Relaxed surfaces of Hg3UCl12 (P-31m)

Miller indices refer to the conventional cell with roughly a = 6.7 Å, c = 11.4 Å. A slab's termination, or an adsorbate's site, needn't be the most stable one. Unless it was free, the lattice is the bulk crystal's, which may come from another functional.

A (10-11) slab (36 Cl, 9 Hg and 3 U atoms), relaxed in r2SCAN+rVV10 with the first 20 atoms held:
48
Lattice="6.6636 0 0 3.3318 12.9135 0 0 0 31.1551" pbc="T T F"
Cl 8.883 9.932 12.462
Cl 7.77 6.44 12.873
Cl 2.332 3.06 13.12
Hg 3.332 7.756 13.53
Cl 4.332 12.451 13.939
Cl 5.558 9.071 14.186
Cl 4.445 5.579 14.597
Cl 5.664 2.029 15.184
Hg 6.664 6.896 15.25
Cl 7.995 11.677 15.488
Cl 2.219 8.209 15.911
U 6.664 0.009 16.111
Cl 7.777 4.723 16.311
Cl 2 1.255 16.733
Hg 3.332 6.036 16.971
Cl 4.332 10.903 17.038
Cl 5.551 7.353 17.625
Cl 4.438 3.862 18.035
Cl 5.664 0.481 18.283
Hg 6.664 5.177 18.692
Cl 4.912 9.45 7.343
Hg 6.814 10.523 8.117
Cl 8.746 11.715 8.578
Cl 4.45 2.159 8.779
Cl 8.143 8.21 9.323
Hg 3.459 9.537 9.894
Cl 2.461 4.675 10.081
Cl 1.364 1.377 10.24
Cl 5.394 10.849 10.663
U 3.396 2.579 10.964
Cl 4.679 7.334 11.12
Cl 5.425 3.76 11.693
Hg 6.744 8.702 11.767
Cl 4.323 0.478 11.86
Cl 7.643 9.968 18.888
Cl 2.108 6.543 19.348
Cl 1.268 3.036 19.827
Cl 5.773 12.635 20.093
Cl 4.567 9.369 20.404
Hg 3.281 4.308 20.554
Cl 5.271 5.681 21.092
U 6.633 10.535 21.053
Cl 8.72 11.669 21.696
Cl 4.665 2.204 21.932
Cl 7.491 8.446 22.031
Hg 6.586 3.435 22.367
Cl 1.837 4.529 23.09
Cl 5.614 11.142 23.216

A (10-10) slab (24 Cl, 6 Hg and 2 U atoms), relaxed in r2SCAN+rVV10 with the first 10 atoms held:
32
Lattice="6.6636 0 0 0 11.5522 0 0 0 25.0461" pbc="T T F"
Cl 4.332 4.384 11.37
Cl 2.332 7.169 11.37
Hg 0 0 11.561
Cl 2.219 1.47 11.565
Cl 4.445 10.082 11.565
Hg 3.332 0 13.485
Cl 5.551 1.47 13.481
Cl 1.113 10.082 13.481
Cl 1 4.384 13.676
Cl 5.664 7.169 13.676
Cl 1.926 1.294 7.302
Cl 4.738 10.258 7.302
Hg 0 0 7.471
Cl 4.321 4.34 7.875
Cl 2.343 7.212 7.875
Hg 3.332 0 9.487
Cl 5.372 1.437 9.603
Cl 1.315 4.361 9.624
U 3.332 5.776 9.619
Cl 5.348 7.191 9.624
Cl 1.292 10.115 9.603
Cl 2.04 1.437 15.443
Cl 4.647 4.361 15.422
U 0 5.776 15.427
Cl 2.016 7.191 15.422
Cl 4.624 10.115 15.443
Hg 0 0 15.559
Cl 0.989 4.34 17.171
Cl 5.675 7.212 17.171
Hg 3.332 0 17.575
Cl 5.258 1.294 17.744
Cl 1.406 10.258 17.744

A (0001) slab (12 Cl, 3 Hg and 1 U atoms), relaxed in r2SCAN+rVV10 with the first 6 atoms held:
16
Lattice="6.6636 0 0 -3.3318 5.7709 0 0 0 24.0588" pbc="T T F"
Cl 2 0 10.495
Cl -1 1.732 10.495
Cl 2.332 4.039 10.495
Cl 4.438 0 13.409
Cl 1.113 1.928 13.409
Cl -2.219 3.843 13.409
Cl 4.64 0 7.662
Cl 1.012 1.752 7.662
Cl -2.32 4.018 7.662
U 0 0 9.063
Hg 0 0 14.898
Hg 3.332 1.924 14.904
Hg 0 3.847 14.904
Cl 2.218 0 16.402
Cl -1.109 1.921 16.402
Cl 2.223 3.85 16.402

A (2-1-11) slab (48 Cl, 12 Hg and 4 U atoms), relaxed in r2SCAN+rVV10 with the first 40 atoms held:
64
Lattice="11.5418 0 0 5.7709 12.0231 0 0 0 32.7955" pbc="T T F"
Cl 5.771 9.381 12.229
Cl 9.614 9.379 12.235
Cl 13.469 9.379 12.235
Cl 4.039 6.242 12.599
Cl 7.503 6.242 12.599
U 5.771 4.627 13.174
Cl 4.039 3.011 13.749
Cl 7.503 3.011 13.749
Cl 11.542 2.919 14.068
Cl 7.699 11.897 14.113
Cl 11.542 11.895 14.119
Cl 15.385 11.897 14.113
Hg 5.771 10.177 14.775
Hg 9.618 10.177 14.775
Hg 13.465 10.177 14.775
Cl 7.699 8.456 15.437
Cl 11.542 8.458 15.43
Cl 15.385 8.456 15.437
Cl 5.771 5.41 15.481
Cl 9.81 5.318 15.8
Cl 13.274 5.318 15.8
U 11.542 3.703 16.375
Cl 1.732 2.088 16.95
Cl 9.81 2.088 16.95
Cl 5.771 1.996 17.269
Cl 5.771 10.972 17.321
Cl 9.614 10.974 17.314
Cl 13.469 10.974 17.314
Hg 7.695 9.253 17.976
Hg 11.542 9.253 17.976
Hg 15.389 9.253 17.976
Cl 5.771 7.534 18.631
Cl 9.614 7.532 18.638
Cl 13.469 7.532 18.638
Cl 11.542 4.487 18.683
Cl 4.039 4.395 19.002
Cl 7.503 4.395 19.002
U 5.771 2.78 19.577
Cl 4.039 1.165 20.152
Cl 7.503 1.165 20.152
Cl 1.918 1.266 7.154
Cl 5.771 1.349 7.231
Cl 9.623 1.266 7.154
Hg 3.844 0.091 8.304
Hg 7.697 0.091 8.304
Hg 11.542 0.05 8.296
Cl 11.542 10.32 8.95
Cl 7.695 10.295 8.962
Cl 15.389 10.295 8.962
Cl 5.771 3.816 10.842
Cl 3.834 0.809 10.886
Cl 7.708 0.809 10.886
Cl 11.542 0.837 10.873
Hg 7.686 11.1 11.53
Hg 11.542 11.092 11.533
Hg 15.398 11.1 11.53
Cl 11.542 1.07 20.114
Cl 1.736 3.584 21.806
Cl 9.806 3.584 21.806
Cl 5.771 3.598 21.904
U 11.542 1.956 22.415
Cl 1.744 0.324 23.014
Cl 9.798 0.324 23.014
Cl 11.542 2.813 24.718

A (0001) slab (24 Cl, 6 Hg and 2 U atoms), relaxed in r2SCAN+rVV10 with the first 16 atoms held:
32
Lattice="6.6636 0 0 -3.3318 5.7709 0 0 0 35.611" pbc="T T F"
Cl 4.438 0 13.409
Cl 1.113 1.928 13.409
Cl -2.219 3.843 13.409
Hg 0 0 14.879
Hg 3.332 1.924 14.879
Hg 0 3.847 14.879
Cl 2.226 0 16.349
Cl -1.113 1.928 16.349
Cl 2.219 3.843 16.349
Cl 4.664 0 19.262
Cl 1 1.732 19.262
Cl -2.332 4.039 19.262
U 0 0 20.655
Cl 2 0 22.047
Cl -1 1.732 22.047
Cl 2.332 4.039 22.047
Cl 4.644 0 7.654
Cl 1.01 1.749 7.654
Cl -2.322 4.021 7.654
U 0 0 9.06
Cl 2.016 0 10.476
Cl -1.008 1.746 10.476
Cl 2.324 4.025 10.476
Cl 4.43 0 24.981
Cl 1.117 1.934 24.981
Cl -2.215 3.837 24.981
Hg 0 0 26.462
Hg 3.332 1.924 26.482
Hg 0 3.847 26.482
Cl 2.213 0 27.974
Cl -1.107 1.917 27.974
Cl 2.225 3.854 27.974
